Relaxed point defects in AlIn3O6 (Ia-3)

Each is one defect in a periodic cell, named by the atoms that it adds and removes. Nearby atoms may have rearranged, and its site needn't be the most stable one. Unless it was free, the lattice is the bulk crystal's, which may come from another functional.

One O vacancy (Al8In24O47, charge +2), loosely relaxed in r2SCAN:
79
Lattice="0 0 -9.8441 0 9.8441 0 9.8441 0 0" pbc="T T T"
In 7.368 5.277 -9.837
In 2.458 9.498 -9.826
In 4.918 2.477 -9.476
In 9.829 7.396 -9.488
O 1.083 3.344 -8.705
O 1.625 6.134 -8.664
O 3.718 8.165 -8.671
O 8.671 1.638 -8.628
O 6.549 3.711 -8.624
O 6.09 6.579 -8.639
O 8.205 8.643 -8.649
O 3.289 1.223 -8.465
O 6.122 1.17 -8.187
O 3.653 3.745 -8.205
O 8.616 6.114 -8.192
O 1.22 8.681 -8.173
Al 2.265 2.575 -7.57
In 4.676 9.669 -7.528
Al 7.393 2.44 -7.387
In 5.244 4.943 -7.4
In 0.311 4.973 -7.363
Al 2.442 7.367 -7.41
Al 7.404 7.367 -7.383
In 9.503 9.84 -7.371
O 1.351 1.237 -6.552
O 8.602 3.727 -6.557
O 3.711 6.165 -6.577
O 6.181 8.623 -6.559
O 1.659 3.728 -6.151
O 8.25 1.198 -6.094
O 5.984 3.187 -6.122
O 6.557 6.082 -6.107
O 1.199 6.594 -6.128
O 8.688 8.188 -6.121
O 3.372 8.761 -6.11
In 0.012 2.478 -5.262
In 4.959 7.371 -5.255
In 2.387 0.263 -4.891
In 7.384 4.559 -4.915
In 2.468 5.296 -4.93
In 7.426 9.473 -4.902
In 9.827 7.351 -4.549
In 5.024 2.486 -4.438
O 3.299 3.685 -3.78
O 6.621 1.202 -3.709
O 1.193 1.619 -3.71
O 8.668 3.273 -3.712
O 8.186 6.123 -3.736
O 3.742 6.571 -3.72
O 6.128 8.193 -3.713
O 1.63 8.596 -3.718
O 3.754 1.134 -3.481
O 1.212 6.081 -3.278
O 8.649 8.645 -3.254
O 6.167 3.763 -3.23
Al 2.432 2.484 -2.477
In 4.564 4.938 -2.46
In 9.47 4.93 -2.457
Al 2.455 7.375 -2.453
Al 7.394 7.373 -2.451
In 5.308 9.818 -2.471
Al 7.408 2.461 -2.435
In 0.354 9.813 -2.424
O 1.198 3.728 -1.682
O 6.131 6.1 -1.651
O 8.641 1.173 -1.647
O 3.716 8.7 -1.647
O 1.69 1.214 -1.174
O 6.085 1.632 -1.196
O 3.725 3.26 -1.225
O 8.182 3.711 -1.175
O 3.272 6.145 -1.201
O 8.66 6.559 -1.198
O 1.194 8.198 -1.186
O 6.582 8.627 -1.177
In 9.808 2.463 -0.398
In 4.933 7.377 -0.393
In 2.424 4.606 -0.056
In 7.398 0.345 -0.007

One Al vacancy (Al7In24O48, charge -3), loosely relaxed in r2SCAN:
79
Lattice="0 0 -9.8441 0 9.8441 0 9.8441 0 0" pbc="T T T"
In 7.381 0.38 -9.819
In 7.434 5.276 -9.824
In 4.936 2.517 -9.501
In 0.028 7.378 -9.463
O 3.653 0.989 -8.993
O 0.852 3.652 -8.855
O 6.158 6.594 -8.653
O 8.193 8.63 -8.668
O 8.717 1.605 -8.633
O 6.684 3.716 -8.649
O 3.935 4.071 -8.571
O 1.655 6.202 -8.627
O 3.731 8.084 -8.637
O 6.204 1.215 -8.193
O 8.642 6.141 -8.154
O 1.212 8.714 -8.238
Al 7.385 2.461 -7.382
In 5.312 4.946 -7.398
Al 2.464 7.384 -7.382
Al 7.386 7.383 -7.383
In 4.582 9.833 -7.438
In 9.46 9.82 -7.366
In 0.343 4.933 -7.327
O 8.566 3.706 -6.572
O 6.129 8.625 -6.61
O 3.715 6.052 -6.526
O 0.991 0.851 -6.194
O 8.086 1.205 -6.116
O 6.053 3.317 -6.131
O 6.577 6.137 -6.097
O 1.196 6.681 -6.127
O 8.613 8.171 -6.111
O 3.273 8.564 -6.136
O 4.07 1.274 -5.913
O 1.27 3.935 -5.769
In 9.834 2.402 -5.263
In 4.9 7.388 -5.301
In 2.52 0.343 -4.91
In 7.388 4.542 -4.946
In 2.449 5.31 -4.895
In 7.338 9.489 -4.94
In 0.022 7.431 -4.566
In 4.948 2.444 -4.534
O 3.319 3.712 -3.791
O 6.597 1.19 -3.689
O 8.627 3.234 -3.717
O 8.196 6.127 -3.745
O 3.749 6.576 -3.706
O 6.101 8.193 -3.716
O 1.691 8.64 -3.702
O 1.217 1.65 -3.641
O 6.138 3.746 -3.269
O 8.641 8.667 -3.27
O 3.719 1.193 -3.161
O 1.192 6.155 -3.248
In 0.383 0.024 -2.463
Al 2.463 2.461 -2.46
Al 7.384 2.461 -2.46
In 4.544 4.898 -2.456
In 9.492 4.903 -2.506
Al 2.463 7.383 -2.46
Al 7.386 7.382 -2.46
In 5.279 0.019 -2.413
O 1.208 3.728 -1.76
O 8.631 1.176 -1.652
O 3.734 8.611 -1.671
O 6.13 6.098 -1.65
O 3.709 3.27 -1.279
O 6.142 1.687 -1.204
O 8.173 3.731 -1.233
O 3.235 6.126 -1.218
O 8.671 6.572 -1.204
O 1.178 8.19 -1.214
O 6.575 8.638 -1.176
O 1.608 1.21 -1.129
In 9.823 2.477 -0.387
In 4.905 7.335 -0.354
In 2.406 4.58 -0.011
In 2.479 9.456 -0.024

One Al vacancy (Al7In24O48, charge -2, atomic moments summing to 0.9 μB), loosely relaxed in r2SCAN:
79
Lattice="0 0 -9.8441 0 9.8441 0 9.8441 0 0" pbc="T T T"
In 7.389 0.375 -9.831
In 7.428 5.278 -9.83
In 4.949 2.524 -9.514
In 0.015 7.387 -9.468
O 3.654 1.001 -8.989
O 0.853 3.657 -8.845
O 6.155 6.595 -8.653
O 8.198 8.635 -8.665
O 8.717 1.618 -8.628
O 6.677 3.715 -8.648
O 3.926 4.068 -8.577
O 1.647 6.206 -8.635
O 3.729 8.09 -8.635
O 6.208 1.207 -8.2
O 8.638 6.142 -8.158
O 1.216 8.714 -8.226
Al 7.383 2.463 -7.381
In 5.313 4.949 -7.405
Al 2.465 7.381 -7.38
Al 7.385 7.383 -7.383
In 4.593 9.82 -7.443
In 9.456 9.817 -7.36
In 0.331 4.947 -7.317
O 8.56 3.715 -6.564
O 6.131 8.625 -6.607
O 3.712 6.05 -6.534
O 1.003 0.852 -6.19
O 8.092 1.208 -6.117
O 6.05 3.308 -6.135
O 6.572 6.131 -6.1
O 1.197 6.676 -6.127
O 8.615 8.171 -6.112
O 3.28 8.559 -6.128
O 4.07 1.266 -5.918
O 1.267 3.926 -5.773
In 9.822 2.4 -5.254
In 4.911 7.38 -5.296
In 2.527 0.328 -4.896
In 7.381 4.547 -4.935
In 2.441 5.312 -4.894
In 7.343 9.487 -4.935
In 0.016 7.426 -4.564
In 4.951 2.438 -4.531
O 3.31 3.709 -3.794
O 6.597 1.19 -3.691
O 8.627 3.237 -3.714
O 8.194 6.128 -3.745
O 3.747 6.57 -3.711
O 6.101 8.192 -3.715
O 1.687 8.636 -3.701
O 1.21 1.644 -3.637
O 6.134 3.744 -3.273
O 8.64 8.667 -3.269
O 3.718 1.194 -3.168
O 1.193 6.152 -3.249
In 0.378 0.012 -2.456
Al 2.466 2.462 -2.462
Al 7.385 2.461 -2.461
In 4.549 4.908 -2.464
In 9.489 4.908 -2.503
Al 2.464 7.383 -2.46
Al 7.385 7.382 -2.46
In 5.281 0.013 -2.417
O 1.21 3.726 -1.754
O 6.13 6.098 -1.652
O 3.734 8.613 -1.671
O 8.637 1.178 -1.648
O 3.717 3.277 -1.285
O 6.144 1.684 -1.208
O 8.173 3.731 -1.23
O 3.239 6.129 -1.219
O 8.67 6.573 -1.205
O 1.181 8.195 -1.208
O 6.577 8.638 -1.176
O 1.621 1.214 -1.129
In 9.819 2.482 -0.391
In 4.911 7.34 -0.356
In 2.403 4.59 -0.024
In 2.486 9.452 -0.026

One In vacancy (Al8In23O48, charge -3), loosely relaxed in r2SCAN:
79
Lattice="0 0 -9.8441 0 9.8441 0 9.8441 0 0" pbc="T T T"
In 7.331 0.375 -9.774
In 2.488 4.554 -9.832
In 2.53 9.49 -9.722
In 0.011 7.39 -9.488
In 4.868 2.324 -9.355
O 3.116 1.324 -8.703
O 6.573 3.74 -8.669
O 1.598 6.1 -8.677
O 3.615 7.993 -8.712
O 8.211 8.63 -8.675
O 8.724 1.647 -8.641
O 1.157 3.318 -8.642
O 6.127 6.563 -8.644
O 6.214 1.224 -8.19
O 3.714 3.779 -8.192
O 8.628 6.112 -8.2
O 1.166 8.646 -8.181
In 9.481 0 -7.385
Al 2.476 2.441 -7.377
Al 7.364 2.438 -7.397
In 0.338 4.921 -7.385
In 5.292 4.922 -7.385
Al 2.474 7.402 -7.394
Al 7.365 7.406 -7.373
O 1.166 1.197 -6.589
O 8.629 3.732 -6.568
O 3.714 6.063 -6.576
O 6.213 8.618 -6.582
O 8.21 1.212 -6.097
O 3.617 1.847 -6.058
O 6.127 3.279 -6.127
O 1.599 3.741 -6.092
O 6.573 6.104 -6.1
O 1.157 6.523 -6.129
O 8.724 8.195 -6.129
O 3.115 8.519 -6.068
In 4.867 7.52 -5.416
In 0.011 2.451 -5.282
In 2.529 0.352 -5.048
In 7.331 9.469 -4.997
In 7.384 4.562 -4.926
In 2.488 5.289 -4.938
In 4.918 2.447 -4.601
In 0.042 7.409 -4.565
O 6.591 1.204 -3.743
O 1.212 1.633 -3.738
O 8.668 3.273 -3.711
O 3.268 3.73 -3.708
O 8.212 6.128 -3.74
O 3.765 6.588 -3.742
O 6.094 8.189 -3.719
O 1.67 8.659 -3.719
O 3.739 1.175 -3.279
O 6.13 3.728 -3.276
O 1.218 6.116 -3.266
O 8.64 8.667 -3.287
In 5.3 -0.001 -2.462
Al 2.491 2.435 -2.465
In 4.565 4.922 -2.463
In 9.499 4.922 -2.463
Al 2.492 7.408 -2.46
Al 7.379 7.399 -2.477
In 0.388 9.843 -2.462
Al 7.379 2.444 -2.449
O 1.218 3.726 -1.661
O 6.131 6.115 -1.651
O 8.64 1.175 -1.639
O 3.739 8.668 -1.646
O 1.671 1.183 -1.205
O 6.095 1.653 -1.207
O 3.765 3.256 -1.183
O 8.213 3.715 -1.187
O 3.268 6.112 -1.218
O 8.668 6.571 -1.215
O 1.212 8.208 -1.187
O 6.592 8.638 -1.182
In 0.042 2.433 -0.361
In 4.918 7.397 -0.324
In 7.385 5.281 -0.001

One In vacancy (Al8In23O48, charge -2, atomic moments summing to 0.9 μB), loosely relaxed in r2SCAN:
79
Lattice="0 0 -9.8441 0 9.8441 0 9.8441 0 0" pbc="T T T"
In 7.358 0.358 -9.802
In 2.484 4.554 -9.838
In 2.522 9.482 -9.733
In 0.013 7.381 -9.5
In 4.856 2.332 -9.366
O 3.133 1.307 -8.682
O 6.564 3.697 -8.661
O 1.604 6.1 -8.678
O 6.124 6.547 -8.65
O 3.625 8 -8.699
O 8.21 8.627 -8.681
O 8.7 1.649 -8.638
O 1.161 3.307 -8.638
O 6.216 1.197 -8.163
O 3.711 3.774 -8.195
O 8.628 6.099 -8.212
O 1.163 8.642 -8.188
In 9.484 -0.001 -7.386
Al 7.385 2.449 -7.366
Al 2.463 2.452 -7.372
In 0.343 4.921 -7.385
In 5.282 4.921 -7.386
Al 2.462 7.389 -7.399
Al 7.385 7.394 -7.404
O 1.164 1.2 -6.582
O 8.628 3.744 -6.558
O 3.712 6.068 -6.573
O 6.216 8.645 -6.605
O 8.21 1.215 -6.091
O 3.625 1.842 -6.071
O 6.124 3.295 -6.12
O 1.604 3.742 -6.092
O 6.563 6.145 -6.108
O 1.161 6.536 -6.133
O 8.7 8.195 -6.133
O 3.134 8.537 -6.091
In 4.857 7.51 -5.403
In 0.012 2.461 -5.27
In 2.523 0.361 -5.036
In 7.359 9.485 -4.968
In 7.379 4.578 -4.918
In 2.483 5.289 -4.932
In 4.917 2.453 -4.593
In 0.038 7.408 -4.568
O 6.588 1.209 -3.731
O 1.211 1.634 -3.729
O 8.663 3.279 -3.708
O 3.269 3.729 -3.71
O 8.211 6.133 -3.745
O 3.762 6.591 -3.741
O 6.098 8.199 -3.745
O 1.676 8.658 -3.735
O 3.738 1.175 -3.284
O 6.13 3.731 -3.271
O 1.217 6.118 -3.269
O 8.646 8.667 -3.284
In 0.394 -0.001 -2.462
In 5.292 0 -2.462
Al 2.489 2.439 -2.462
In 4.564 4.922 -2.461
In 9.501 4.922 -2.464
Al 2.489 7.404 -2.464
Al 7.381 7.392 -2.48
Al 7.38 2.45 -2.445
O 1.217 3.725 -1.658
O 6.131 6.113 -1.657
O 8.645 1.176 -1.641
O 3.738 8.668 -1.64
O 1.676 1.185 -1.191
O 6.099 1.644 -1.181
O 3.763 3.252 -1.184
O 8.211 3.71 -1.182
O 3.269 6.114 -1.216
O 8.664 6.564 -1.217
O 1.211 8.207 -1.197
O 6.587 8.634 -1.195
In 0.038 2.434 -0.359
In 4.918 7.388 -0.333
In 7.377 5.265 -0.008

One interstitial Al atom (Al9In24O48, charge +3), loosely relaxed in r2SCAN:
81
Lattice="0 0 -9.8441 0 9.8441 0 9.8441 0 0" pbc="T T T"
In 4.896 2.453 -9.527
In 0.104 7.275 -9.543
O 3.209 1.236 -8.692
O 8.617 1.571 -8.662
O 6.563 3.693 -8.681
O 1.686 6.094 -8.652
O 1.164 3.268 -8.631
O 6.126 6.539 -8.62
O 3.717 8.176 -8.637
O 7.981 8.771 -8.488
O 1.209 8.606 -8.263
O 6.049 1.092 -8.212
O 3.724 3.728 -8.216
O 8.679 6.13 -8.204
In 9.72 0.003 -7.386
Al 2.47 2.519 -7.387
Al 7.416 2.652 -7.409
In 0.395 4.92 -7.384
In 5.243 4.92 -7.383
Al 7.416 7.19 -7.358
Al 2.469 7.323 -7.379
In 4.283 9.843 -7.385
Al 7.098 9.842 -7.385
O 8.68 3.712 -6.56
O 3.725 6.114 -6.551
O 6.048 8.748 -6.558
O 1.21 1.237 -6.505
O 7.977 1.072 -6.283
O 3.719 1.664 -6.13
O 6.126 3.302 -6.148
O 1.687 3.749 -6.115
O 6.563 6.149 -6.085
O 1.165 6.572 -6.136
O 8.616 8.271 -6.107
O 3.21 8.606 -6.076
In 0.107 2.569 -5.222
In 4.896 7.387 -5.241
In 2.491 0.366 -4.856
In 7.369 4.582 -4.892
In 2.472 5.295 -4.899
In 7.492 9.469 -4.655
In 4.923 2.482 -4.574
In 0.027 7.369 -4.547
O 6.589 1.228 -3.729
O 1.208 1.66 -3.701
O 8.665 3.287 -3.747
O 3.283 3.718 -3.749
O 8.208 6.133 -3.732
O 3.747 6.573 -3.697
O 6.116 8.184 -3.707
O 1.662 8.631 -3.736
O 3.737 1.199 -3.271
O 6.134 3.747 -3.284
O 1.219 6.101 -3.269
O 8.692 8.609 -3.17
In 5.255 -0.001 -2.461
Al 2.482 2.482 -2.461
Al 7.388 2.511 -2.491
In 4.564 4.921 -2.463
In 9.508 4.923 -2.461
Al 2.481 7.36 -2.461
In 0.43 9.843 -2.461
Al 7.388 7.332 -2.433
O 8.693 1.236 -1.754
O 1.219 3.742 -1.657
O 3.738 8.644 -1.652
O 6.134 6.096 -1.642
O 1.661 1.212 -1.184
O 6.116 1.66 -1.218
O 3.747 3.271 -1.225
O 8.208 3.711 -1.193
O 3.284 6.124 -1.176
O 8.665 6.558 -1.176
O 1.207 8.181 -1.22
O 6.589 8.614 -1.195
In 0.027 2.477 -0.377
In 7.491 0.375 -0.27
In 4.923 7.361 -0.349
In 2.492 9.475 -0.067
In 2.47 4.548 -0.024
In 7.37 5.26 -0.031

One interstitial In atom (Al8In25O48, charge +3), loosely relaxed in r2SCAN:
81
Lattice="0 0 -9.8441 0 9.8441 0 9.8441 0 0" pbc="T T T"
In 4.98 2.487 -9.534
In 9.826 7.412 -9.509
O 3.38 1.11 -8.762
O 8.89 1.53 -8.702
O 1.115 3.362 -8.711
O 6.62 3.701 -8.659
O 3.744 8.13 -8.662
In 1.267 1.249 -8.58
O 1.631 6.187 -8.648
O 6.095 6.546 -8.636
O 8.125 8.584 -8.646
O 1.147 8.878 -8.311
O 6.194 1.197 -8.216
O 3.757 3.776 -8.203
O 8.626 6.109 -8.206
In 5.335 4.944 -7.388
In 0.313 4.978 -7.356
Al 2.523 7.338 -7.369
Al 7.33 7.323 -7.382
In 4.617 9.807 -7.421
Al 7.338 2.477 -7.322
In 9.26 9.628 -7.209
Al 2.825 2.848 -7.022
O 8.653 3.699 -6.565
O 3.721 6.078 -6.571
O 6.124 8.645 -6.572
O 1.108 1.086 -6.468
O 8.131 1.185 -6.104
O 3.762 1.657 -6.104
O 6.078 3.274 -6.126
O 1.644 3.753 -6.069
O 6.558 6.117 -6.098
O 1.188 6.619 -6.144
O 8.562 8.064 -6.063
O 3.281 8.656 -6.147
In 4.924 7.377 -5.275
In 9.804 2.424 -5.228
In 2.486 0.316 -4.871
In 7.375 4.571 -4.921
In 2.459 5.333 -4.901
In 7.332 9.458 -4.872
In 4.942 2.457 -4.518
In 0.001 7.382 -4.539
O 6.547 1.21 -3.755
O 3.275 3.721 -3.768
O 8.182 6.142 -3.754
O 1.198 1.632 -3.653
O 8.645 3.276 -3.721
O 3.749 6.557 -3.729
O 6.093 8.179 -3.703
O 1.641 8.625 -3.736
O 6.117 3.745 -3.29
O 1.212 6.091 -3.299
O 8.632 8.664 -3.269
O 3.702 1.186 -3.232
Al 2.479 2.523 -2.508
Al 7.325 2.464 -2.516
In 4.573 4.923 -2.471
In 9.461 4.972 -2.512
Al 2.466 7.328 -2.523
Al 7.379 7.377 -2.469
In 5.308 9.843 -2.466
In 0.338 9.823 -2.432
O 3.785 8.561 -1.783
O 8.586 1.199 -1.723
O 1.186 3.742 -1.706
O 6.146 6.09 -1.667
O 8.07 3.779 -1.28
O 1.202 8.121 -1.261
O 6.111 1.638 -1.223
O 3.701 3.279 -1.193
O 3.277 6.123 -1.202
O 8.666 6.576 -1.215
O 6.578 8.63 -1.182
O 1.53 1.141 -0.959
In 9.634 2.631 -0.581
In 4.976 7.33 -0.388
In 2.639 9.258 -0.218
In 7.416 0.336 -0.022
In 2.428 4.616 -0.04
In 7.384 5.305 -0.003

One interstitial In atom (Al8In25O48, charge +1), relaxed in r2SCAN:
81
Lattice="0 0 -9.8441 0 9.8441 0 9.8441 0 0" pbc="T T T"
In 7.407 0.384 -9.824
In 7.378 5.33 -9.825
In 4.94 2.484 -9.511
In 0.024 7.406 -9.46
In 1.089 1.081 -8.758
O 3.282 1.2 -8.674
O 8.526 1.847 -8.681
O 6.53 3.762 -8.677
O 3.731 8.178 -8.684
O 1.183 3.275 -8.64
O 1.649 6.086 -8.649
O 6.083 6.579 -8.614
O 8.12 8.612 -8.616
O 6.089 1.195 -8.2
O 3.728 3.761 -8.179
O 8.62 6.108 -8.181
O 1.164 8.522 -7.995
Al 7.338 2.499 -7.395
In 0.336 4.938 -7.361
In 5.277 4.945 -7.377
Al 7.32 7.337 -7.362
In 4.564 9.817 -7.408
Al 2.451 7.337 -7.344
Al 2.658 2.665 -7.191
In 9.327 9.587 -7.182
O 1.197 1.173 -6.565
O 8.641 3.731 -6.556
O 3.703 6.109 -6.562
O 6.115 8.66 -6.555
O 8.177 1.162 -6.115
O 3.757 1.671 -6.125
O 6.11 3.282 -6.143
O 1.67 3.725 -6.086
O 6.538 6.121 -6.088
O 1.167 6.525 -6.082
O 3.29 8.64 -6.115
O 8.557 8.048 -6.028
In 9.817 2.438 -5.281
In 4.918 7.393 -5.264
In 2.484 0.336 -4.909
In 7.394 4.582 -4.928
In 2.469 5.275 -4.901
In 7.358 9.469 -4.871
In 4.945 2.467 -4.572
In 0.021 7.374 -4.513
O 6.582 1.231 -3.764
O 1.197 1.647 -3.759
O 8.661 3.292 -3.731
O 3.283 3.702 -3.737
O 8.19 6.151 -3.727
O 3.759 6.536 -3.725
O 6.12 8.189 -3.694
O 1.665 8.618 -3.738
O 3.765 1.166 -3.32
O 6.122 3.756 -3.31
O 1.233 6.08 -3.265
O 8.664 8.678 -3.246
In 5.334 0.02 -2.47
Al 2.503 2.45 -2.509
Al 7.339 2.482 -2.526
In 4.584 4.917 -2.453
In 9.471 4.973 -2.489
Al 2.485 7.319 -2.509
In 0.386 0.021 -2.44
Al 7.403 7.401 -2.443
O 3.82 8.556 -1.799
O 8.613 1.228 -1.728
O 1.163 3.73 -1.665
O 6.154 6.117 -1.656
O 1.849 1.164 -1.324
O 8.052 3.814 -1.288
O 6.11 1.662 -1.227
O 3.733 3.29 -1.206
O 3.293 6.114 -1.186
O 8.681 6.597 -1.182
O 1.232 8.118 -1.234
O 6.6 8.661 -1.166
In 9.591 2.657 -0.516
In 4.976 7.355 -0.376
In 2.666 9.328 -0.262
In 2.44 4.564 -0.03

One interstitial In atom (Al8In25O48, charge +2, atomic moments summing to 0.7 μB), loosely relaxed in r2SCAN:
81
Lattice="0 0 -9.8441 0 9.8441 0 9.8441 0 0" pbc="T T T"
In 4.986 2.483 -9.538
In 9.832 7.409 -9.507
O 3.41 1.098 -8.794
O 8.856 1.554 -8.677
O 1.084 3.392 -8.722
O 6.619 3.706 -8.659
O 3.751 8.125 -8.664
In 1.283 1.264 -8.564
O 1.633 6.189 -8.646
O 6.096 6.552 -8.637
O 8.135 8.59 -8.642
O 1.171 8.845 -8.287
O 6.196 1.199 -8.213
O 3.752 3.776 -8.211
O 8.619 6.115 -8.203
In 5.331 4.945 -7.387
In 0.31 4.983 -7.358
Al 7.329 7.326 -7.38
Al 2.509 7.356 -7.379
In 4.62 9.804 -7.429
Al 7.354 2.467 -7.335
In 9.269 9.614 -7.186
Al 2.816 2.84 -7.031
O 8.651 3.701 -6.559
O 3.713 6.077 -6.576
O 6.124 8.642 -6.574
O 1.096 1.053 -6.437
O 8.126 1.182 -6.097
O 3.762 1.649 -6.111
O 6.077 3.269 -6.132
O 1.636 3.747 -6.068
O 6.552 6.114 -6.098
O 1.186 6.618 -6.139
O 8.554 8.049 -6.058
O 3.287 8.653 -6.145
In 4.92 7.374 -5.279
In 9.801 2.417 -5.224
In 2.484 0.311 -4.865
In 7.373 4.568 -4.924
In 2.458 5.33 -4.9
In 7.333 9.453 -4.875
In 4.943 2.457 -4.521
In 0 7.385 -4.534
O 6.554 1.209 -3.753
O 3.27 3.713 -3.768
O 8.179 6.141 -3.755
O 1.201 1.634 -3.65
O 8.642 3.274 -3.721
O 3.749 6.551 -3.734
O 6.093 8.176 -3.705
O 1.645 8.618 -3.73
O 6.113 3.746 -3.296
O 1.21 6.094 -3.293
O 8.631 8.664 -3.263
O 3.708 1.185 -3.232
Al 2.47 2.509 -2.491
Al 7.328 2.466 -2.516
In 4.57 4.92 -2.475
In 9.455 4.969 -2.513
Al 2.469 7.329 -2.521
Al 7.378 7.376 -2.471
In 5.313 9.843 -2.463
In 0.341 9.829 -2.436
O 3.792 8.552 -1.799
O 8.593 1.205 -1.711
O 1.183 3.748 -1.711
O 6.144 6.091 -1.67
O 8.057 3.785 -1.288
O 1.207 8.132 -1.255
O 6.117 1.642 -1.229
O 3.704 3.286 -1.195
O 3.276 6.123 -1.205
O 8.665 6.582 -1.216
O 6.583 8.63 -1.183
O 1.556 1.164 -0.992
In 9.622 2.653 -0.566
In 4.972 7.333 -0.393
In 2.664 9.268 -0.234
In 7.411 0.339 -0.017
In 2.421 4.62 -0.043
In 7.386 5.31 -0.004

O in place of one Al atom (Al7In24O49, charge +1, atomic moments summing to 1.8 μB), loosely relaxed in r2SCAN:
80
Lattice="0 0 -9.8441 0 9.8441 0 9.8441 0 0" pbc="T T T"
In 7.373 0.387 -9.839
In 4.957 2.519 -9.537
In 9.805 7.427 -9.519
O 3.626 1.014 -8.988
O 6.106 6.613 -8.665
O 3.69 8.076 -8.655
O 8.18 8.67 -8.676
O 8.776 1.681 -8.617
O 6.697 3.738 -8.632
O 3.927 4.05 -8.568
O 1.542 6.096 -8.65
O 1.207 3.335 -8.439
O 6.212 1.224 -8.212
O 8.567 6.166 -8.228
O 1.2 8.645 -8.212
Al 7.37 2.477 -7.382
O 2.01 2.894 -7.385
In 5.33 4.96 -7.407
Al 2.454 7.35 -7.406
Al 7.342 7.412 -7.407
In 4.577 9.824 -7.449
In 9.45 9.789 -7.369
In 0.181 5.078 -7.312
O 3.675 6.024 -6.56
O 6.113 8.646 -6.627
O 8.691 3.731 -6.477
O 1.619 3.582 -6.254
O 0.942 0.821 -6.104
O 8.067 1.212 -6.144
O 6.099 3.323 -6.139
O 6.564 6.149 -6.114
O 1.148 6.492 -6.086
O 8.62 8.158 -6.131
O 3.233 8.524 -6.145
O 4.026 1.284 -5.942
In 4.91 7.399 -5.315
In 9.687 2.285 -5.164
In 2.537 0.305 -4.883
In 7.352 4.59 -4.902
In 2.5 5.35 -4.892
In 7.326 9.481 -4.947
In 4.961 2.444 -4.558
In 9.823 7.412 -4.546
O 3.216 3.73 -3.83
O 6.603 1.212 -3.716
O 8.641 3.287 -3.683
O 8.187 6.142 -3.739
O 3.761 6.603 -3.722
O 6.092 8.207 -3.735
O 1.664 8.627 -3.719
O 1.184 1.715 -3.581
O 6.112 3.75 -3.288
O 1.203 6.102 -3.271
O 8.632 8.682 -3.286
O 3.711 1.222 -3.195
In 0.36 0 -2.46
Al 7.363 2.464 -2.457
In 4.56 4.936 -2.498
Al 2.483 7.406 -2.478
Al 7.366 7.411 -2.478
In 5.285 0.029 -2.446
Al 2.491 2.469 -2.44
In 9.472 4.953 -2.445
O 8.624 1.167 -1.658
O 6.124 6.117 -1.68
O 3.722 8.661 -1.684
O 1.16 3.795 -1.475
O 3.723 3.311 -1.316
O 6.136 1.697 -1.219
O 8.176 3.728 -1.202
O 3.267 6.183 -1.239
O 8.646 6.598 -1.222
O 1.182 8.209 -1.222
O 6.573 8.659 -1.195
O 1.624 1.229 -1.124
In 9.787 2.433 -0.41
In 4.931 7.397 -0.39
In 2.503 4.679 -0.052
In 7.35 5.3 -0.037
In 2.479 9.44 -0.034

O in place of one Al atom (Al7In24O49, charge -1), loosely relaxed in r2SCAN:
80
Lattice="0 0 -9.8441 0 9.8441 0 9.8441 0 0" pbc="T T T"
In 7.379 0.406 -9.832
In 4.959 2.524 -9.547
In 9.825 7.435 -9.507
O 3.673 0.988 -9.024
O 4.031 4.141 -8.677
O 6.136 6.631 -8.663
O 3.692 8.05 -8.665
O 8.181 8.667 -8.681
O 8.796 1.645 -8.615
O 6.756 3.746 -8.614
O 1.554 6.146 -8.648
O 1.158 3.424 -8.516
O 6.22 1.247 -8.219
O 8.592 6.164 -8.223
O 1.205 8.703 -8.211
In 4.584 9.84 -7.459
Al 7.363 2.488 -7.37
O 1.838 2.75 -7.407
In 5.349 4.966 -7.406
Al 2.471 7.365 -7.418
Al 7.35 7.41 -7.398
In 9.44 9.807 -7.372
In 0.211 5.045 -7.321
O 3.677 6.019 -6.57
O 6.106 8.654 -6.625
O 8.653 3.747 -6.476
O 8.031 1.248 -6.154
O 1.52 3.523 -6.221
O 3.234 8.531 -6.151
O 6.069 3.334 -6.127
O 6.557 6.154 -6.105
O 1.149 6.511 -6.1
O 8.582 8.126 -6.141
O 4.006 1.285 -5.942
O 0.693 0.46 -5.748
In 4.896 7.405 -5.323
In 9.73 2.298 -5.181
In 7.354 9.493 -4.958
In 2.542 0.303 -4.865
In 7.357 4.591 -4.901
In 2.493 5.308 -4.937
In 4.952 2.437 -4.553
In 0.022 7.481 -4.576
O 3.245 3.729 -3.845
O 6.613 1.209 -3.714
O 8.64 3.282 -3.69
O 8.188 6.154 -3.741
O 3.76 6.582 -3.74
O 6.104 8.216 -3.744
O 1.706 8.616 -3.672
O 1.225 1.785 -3.585
O 6.119 3.748 -3.277
O 1.199 6.097 -3.315
O 8.652 8.691 -3.288
O 3.726 1.213 -3.173
In 0.385 0.046 -2.485
Al 7.383 2.474 -2.459
In 4.544 4.924 -2.493
In 9.473 4.961 -2.464
Al 2.483 7.396 -2.479
Al 7.379 7.417 -2.484
In 5.295 0.031 -2.435
Al 2.483 2.458 -2.429
O 8.636 1.185 -1.66
O 6.118 6.119 -1.678
O 3.739 8.642 -1.691
O 1.154 3.827 -1.498
O 3.706 3.296 -1.332
O 3.247 6.174 -1.257
O 6.152 1.711 -1.226
O 8.185 3.738 -1.201
O 8.647 6.607 -1.22
O 1.178 8.203 -1.219
O 6.587 8.666 -1.196
O 1.609 1.236 -1.111
In 9.82 2.456 -0.382
In 4.921 7.381 -0.379
In 2.484 4.676 -0.032
In 7.365 5.305 -0.026
In 2.488 9.441 -0.043
